Relaxed surfaces of AlTaO4 (I41md)

Miller indices refer to the conventional cell with roughly a = 6.4 Å, c = 5.9 Å. A slab's termination, or an adsorbate's site, needn't be the most stable one. Unless it was free, the lattice is the bulk crystal's, which may come from another functional.

A (110) slab with OH added as an adsorbate (4 Al, 1 H, 17 O and 4 Ta atoms, net moment 1 μB), relaxed in r2SCAN with the first 8 atoms held:
26
Lattice="5.446 0 0 -2.2347 4.9664 0 0 0 23.5859" pbc="T T F"
O 4.119 0.776 6.183
O 0.204 3.46 6.154
Ta -0.967 2.346 7.069
Al 0.586 4.922 7.22
O 2.693 1.769 7.924
O -1.094 4.331 7.957
O 0.088 1.768 8.508
O 1.632 4.2 8.553
Al 1.661 2.436 9.344
Ta 3.26 4.828 9.434
O 1.607 0.79 10.267
O 3.202 3.151 10.308
O 4.333 0.794 10.82
O 0.482 3.172 10.782
Al -1.092 2.429 11.734
Ta 0.551 4.86 11.67
O -1.071 4.134 12.532
O 2.784 1.763 12.618
O -0.024 1.692 13.12
O 1.677 4.298 13.117
Al -2.138 4.861 13.763
Ta 1.587 2.292 14.122
O 1.42 0.613 14.866
O 3.103 3.348 14.893
H 0.306 4.242 15.424
O 0.737 3.363 15.508

A (110) slab (4 Al, 16 O and 4 Ta atoms), relaxed in r2SCAN with the first 8 atoms held:
24
Lattice="5.446 0 0 -2.2347 4.9664 0 0 0 23.5859" pbc="T T F"
O 4.119 0.776 6.183
O 0.204 3.46 6.154
Ta -0.967 2.346 7.069
Al 0.586 4.922 7.22
O 2.693 1.769 7.924
O -1.094 4.331 7.957
O 0.088 1.768 8.508
O 1.632 4.2 8.553
Al 1.672 2.43 9.331
Ta 3.256 4.829 9.441
O 1.619 0.792 10.252
O 3.207 3.152 10.312
O 4.342 0.793 10.836
O 0.485 3.154 10.776
Ta 0.533 4.83 11.648
Al -1.05 2.43 11.757
O -1.09 4.2 12.535
O 2.81 1.769 12.579
O 1.629 4.333 13.134
O -0.029 1.772 13.163
Al -2.135 4.922 13.869
Ta 1.756 2.348 14.018
O 1.395 0.777 14.906
O 2.931 3.458 14.931

A (110) slab with O added as an adsorbate (4 Al, 17 O and 4 Ta atoms, net moment 2 μB), relaxed in r2SCAN with the first 8 atoms held:
25
Lattice="5.446 0 0 -2.2347 4.9664 0 0 0 23.5859" pbc="T T F"
O 4.119 0.776 6.183
O 0.204 3.46 6.154
Ta -0.967 2.346 7.069
Al 0.586 4.922 7.22
O 2.693 1.769 7.924
O -1.094 4.331 7.957
O 0.088 1.768 8.508
O 1.632 4.2 8.553
Al 1.677 2.424 9.347
Ta 3.225 4.827 9.432
O 1.658 0.753 10.245
O 3.261 3.122 10.256
O 0.573 3.154 10.779
O 4.426 0.748 10.885
Al -1.042 2.436 11.634
Ta 0.421 4.858 11.707
O 2.804 1.776 12.501
O -1.016 4.076 12.531
O 0.107 1.676 13.108
O 1.665 4.295 13.26
Ta 1.923 2.398 14.154
Al 4.694 0.653 14.397
O 3.195 1.387 15.003
O 0.484 1.719 15.23
O 2.523 3.971 15.193

A (110) slab with O added as an adsorbate (4 Al, 17 O and 4 Ta atoms), relaxed in r2SCAN with the first 8 atoms held:
25
Lattice="5.446 0 0 -2.2347 4.9664 0 0 0 23.5859" pbc="T T F"
O 4.119 0.776 6.183
O 0.204 3.46 6.154
Ta -0.967 2.346 7.069
Al 0.586 4.922 7.22
O 2.693 1.769 7.924
O -1.094 4.331 7.957
O 0.088 1.768 8.508
O 1.632 4.2 8.553
Al 1.664 2.433 9.341
Ta 3.26 4.83 9.436
O 1.612 0.787 10.257
O 3.198 3.147 10.305
O 4.331 0.79 10.829
O 0.482 3.167 10.78
Al 4.342 2.442 11.727
Ta 0.544 4.849 11.668
O -1.106 4.171 12.502
O 2.778 1.752 12.601
O -0.065 1.748 13.129
O 1.638 4.293 13.149
Al -2.171 4.901 13.754
Ta 1.615 2.279 14.075
O 3.205 3.331 14.841
O 1.321 0.659 14.853
O 1.955 3.397 15.628

A (110) slab with O added as an adsorbate (4 Al, 17 O and 4 Ta atoms), relaxed in r2SCAN with the first 8 atoms held:
25
Lattice="5.446 0 0 -2.2347 4.9664 0 0 0 23.5859" pbc="T T F"
O 4.119 0.776 6.183
O 0.204 3.46 6.154
Ta -0.967 2.346 7.069
Al 0.586 4.922 7.22
O 2.693 1.769 7.924
O -1.094 4.331 7.957
O 0.088 1.768 8.508
O 1.632 4.2 8.553
Al 1.672 2.416 9.352
Ta 3.238 4.863 9.429
O 3.194 3.125 10.234
O 1.664 0.724 10.288
O 0.536 3.099 10.777
O 4.437 0.756 10.888
Al 4.283 2.461 11.498
Ta 0.481 4.767 11.787
O -0.999 3.971 12.536
O 2.954 1.71 12.612
O 1.688 4.168 13.217
O 0.374 1.433 13.801
Ta 2.255 2.381 14.37
Al 4.634 0.252 14.5
O 3.264 1.08 15.18
O 0.486 2.109 15.152
O 2.961 3.805 15.334

A (110) slab with O2H added as an adsorbate (4 Al, 1 H, 18 O and 4 Ta atoms, net moment 1 μB), relaxed in r2SCAN with the first 8 atoms held:
27
Lattice="5.446 0 0 -2.2347 4.9664 0 0 0 23.5859" pbc="T T F"
O 4.119 0.776 6.183
O 0.204 3.46 6.154
Ta -0.967 2.346 7.069
Al 0.586 4.922 7.22
O 2.693 1.769 7.924
O -1.094 4.331 7.957
O 0.088 1.768 8.508
O 1.632 4.2 8.553
Al 1.662 2.434 9.341
Ta 3.255 4.813 9.436
O 1.62 0.789 10.252
O 3.215 3.144 10.305
O 4.359 0.785 10.843
O 0.502 3.171 10.785
Ta 0.53 4.875 11.644
Al -1.036 2.406 11.785
O -1.066 4.147 12.508
O 2.801 1.75 12.629
O 1.657 4.283 13.124
O 0.024 1.694 13.16
Al -2.117 4.891 13.755
Ta 1.722 2.451 14.132
O 1.461 0.623 14.859
O 3.085 3.434 14.863
H 1.879 0.085 15.61
O 0.514 3.106 15.61
O 0.341 4.022 16.507
